Relaxed structures: CuPd(110) on Hf-ended SrHfO3(010) (orthorhombic perovskite structure)

The metal film is strained to fit the substrate, and the learned potential PET-MAD placed it. DFT then relaxed the substrate's upper half and the film's two nearest planes, with the rest of the film rigid.

The strained film alone (32 Cu and 32 Pd atoms), relaxed in r2SCAN+rVV10:
64
Lattice="0 5.781 0 -17.2612 0 0 0 0 25.9189" pbc="T T F"
Pd -15.803 0.28 14.028
Pd -11.455 0.285 14.029
Pd -7.169 0.291 14.029
Pd -2.81 0.286 14.038
Cu -13.632 1.701 14.001
Cu -4.997 1.711 14.009
Cu -9.309 1.761 14.009
Cu -0.677 1.758 13.996
Pd -15.767 3.171 14.034
Pd -11.495 3.176 14.036
Pd -7.134 3.182 14.034
Pd -2.853 3.176 14.025
Cu -13.633 4.648 13.997
Cu -9.31 4.604 14.01
Cu -0.678 4.59 14
Cu -4.997 4.655 14.008
Pd -13.598 0.28 16.114
Pd -9.281 0.288 16.096
Pd -4.962 0.286 16.118
Pd -0.666 0.283 16.09
Cu -15.761 1.723 16.111
Cu -11.446 1.727 16.115
Cu -7.129 1.729 16.11
Cu -2.816 1.738 16.116
Pd -13.597 3.174 16.092
Pd -9.288 3.177 16.115
Pd -4.977 3.179 16.093
Pd -0.646 3.171 16.113
Cu -15.762 4.624 16.112
Cu -11.441 4.623 16.116
Cu -7.132 4.626 16.111
Cu -2.81 4.612 16.115
Pd -15.654 0.284 18.217
Pd -11.339 0.284 18.217
Pd -7.023 0.284 18.217
Pd -2.708 0.284 18.217
Cu -13.496 1.729 18.217
Cu -9.181 1.729 18.217
Cu -4.866 1.729 18.217
Cu -0.55 1.729 18.217
Pd -15.654 3.175 18.217
Pd -11.339 3.175 18.217
Pd -7.023 3.175 18.217
Pd -2.708 3.175 18.217
Cu -13.496 4.62 18.217
Cu -9.181 4.62 18.217
Cu -4.866 4.62 18.217
Cu -0.55 4.62 18.217
Pd -13.496 0.284 20.314
Pd -9.181 0.284 20.314
Pd -4.866 0.284 20.314
Pd -0.55 0.284 20.314
Cu -15.654 1.729 20.314
Cu -11.339 1.729 20.314
Cu -7.023 1.729 20.314
Cu -2.708 1.729 20.314
Pd -13.496 3.175 20.314
Pd -9.181 3.175 20.314
Pd -4.866 3.175 20.314
Pd -0.55 3.175 20.314
Cu -15.654 4.62 20.314
Cu -11.339 4.62 20.314
Cu -7.023 4.62 20.314
Cu -2.708 4.62 20.314

The substrate's slab alone (12 Hf, 36 O and 12 Sr atoms), relaxed in r2SCAN+rVV10:
60
Lattice="0 5.781 0 -17.2612 0 0 0 0 25.9189" pbc="T T F"
O -14.002 0.15 5.5
O -8.248 0.15 5.5
O -2.494 0.15 5.5
O -11.89 3.041 5.5
O -6.136 3.041 5.5
O -0.383 3.041 5.5
Sr -14.285 2.668 5.641
Sr -8.531 2.668 5.641
Sr -2.777 2.668 5.641
Sr -11.607 5.559 5.641
Sr -5.853 5.559 5.641
Sr -0.099 5.559 5.641
O -16.049 1.206 7.228
O -10.296 1.206 7.228
O -4.542 1.206 7.228
O -15.596 4.096 7.228
O -9.842 4.096 7.228
O -4.088 4.096 7.228
Hf -17.254 2.865 7.483
Hf -11.5 2.865 7.483
Hf -5.747 2.865 7.483
Hf -14.391 5.756 7.483
Hf -8.637 5.756 7.483
Hf -2.884 5.756 7.483
O -13.134 1.633 7.821
O -7.38 1.633 7.821
O -1.626 1.633 7.821
O -12.758 4.524 7.821
O -7.004 4.524 7.821
O -1.251 4.524 7.821
O -16.877 2.862 9.562
O -11.123 2.862 9.562
O -5.369 2.862 9.562
O -14.771 5.752 9.561
O -9.018 5.752 9.561
O -3.264 5.752 9.561
Sr -11.567 0.103 9.686
Sr -5.814 0.103 9.686
Sr -0.06 0.103 9.686
Sr -14.328 2.993 9.685
Sr -8.574 2.993 9.685
Sr -2.82 2.993 9.685
O -12.995 1.512 11.303
O -7.241 1.512 11.303
O -1.488 1.512 11.303
O -12.904 4.402 11.305
O -7.15 4.402 11.305
O -1.397 4.402 11.305
Hf -14.447 0.033 11.493
Hf -8.694 0.033 11.493
Hf -2.94 0.033 11.493
Hf -17.204 2.924 11.493
Hf -11.45 2.924 11.493
Hf -5.697 2.924 11.493
O -15.897 1.398 11.79
O -10.144 1.398 11.79
O -4.39 1.398 11.79
O -15.757 4.29 11.788
O -10.003 4.29 11.788
O -4.249 4.29 11.788

The strained film alone (32 Cu and 32 Pd atoms), relaxed in r2SCAN+rVV10:
64
Lattice="0 5.781 0 -17.2612 0 0 0 0 25.9189" pbc="T T F"
Pd -15.389 0.237 14.01
Pd -11.074 0.237 14.01
Pd -6.759 0.237 14.01
Pd -2.444 0.237 14.01
Cu -13.232 1.683 13.993
Cu -8.917 1.683 13.993
Cu -4.601 1.683 13.993
Cu -0.286 1.683 13.993
Pd -15.389 3.128 14.01
Pd -11.074 3.128 14.01
Pd -6.759 3.128 14.01
Pd -2.444 3.128 14.01
Cu -13.232 4.574 13.993
Cu -8.917 4.574 13.993
Cu -4.601 4.574 13.993
Cu -0.286 4.574 13.993
Pd -13.231 0.237 16.117
Pd -8.916 0.237 16.117
Pd -4.601 0.237 16.117
Pd -0.285 0.237 16.117
Cu -15.389 1.682 16.111
Cu -11.074 1.682 16.111
Cu -6.759 1.682 16.111
Cu -2.444 1.682 16.111
Pd -13.231 3.127 16.117
Pd -8.916 3.127 16.117
Pd -4.601 3.127 16.117
Pd -0.285 3.127 16.117
Cu -15.389 4.572 16.111
Cu -11.074 4.572 16.111
Cu -6.759 4.572 16.111
Cu -2.444 4.572 16.111
Pd -15.389 0.237 18.242
Pd -11.073 0.237 18.242
Pd -6.758 0.237 18.242
Pd -2.443 0.237 18.242
Cu -13.231 1.682 18.242
Cu -8.916 1.682 18.242
Cu -4.601 1.682 18.242
Cu -0.285 1.682 18.242
Pd -15.389 3.127 18.242
Pd -11.073 3.127 18.242
Pd -6.758 3.127 18.242
Pd -2.443 3.127 18.242
Cu -13.231 4.573 18.242
Cu -8.916 4.573 18.242
Cu -4.601 4.573 18.242
Cu -0.285 4.573 18.242
Pd -13.231 0.237 20.339
Pd -8.916 0.237 20.339
Pd -4.601 0.237 20.339
Pd -0.285 0.237 20.339
Cu -15.389 1.682 20.339
Cu -11.073 1.682 20.339
Cu -6.758 1.682 20.339
Cu -2.443 1.682 20.339
Pd -13.231 3.127 20.339
Pd -8.916 3.127 20.339
Pd -4.601 3.127 20.339
Pd -0.285 3.127 20.339
Cu -15.389 4.573 20.339
Cu -11.073 4.573 20.339
Cu -6.758 4.573 20.339
Cu -2.443 4.573 20.339
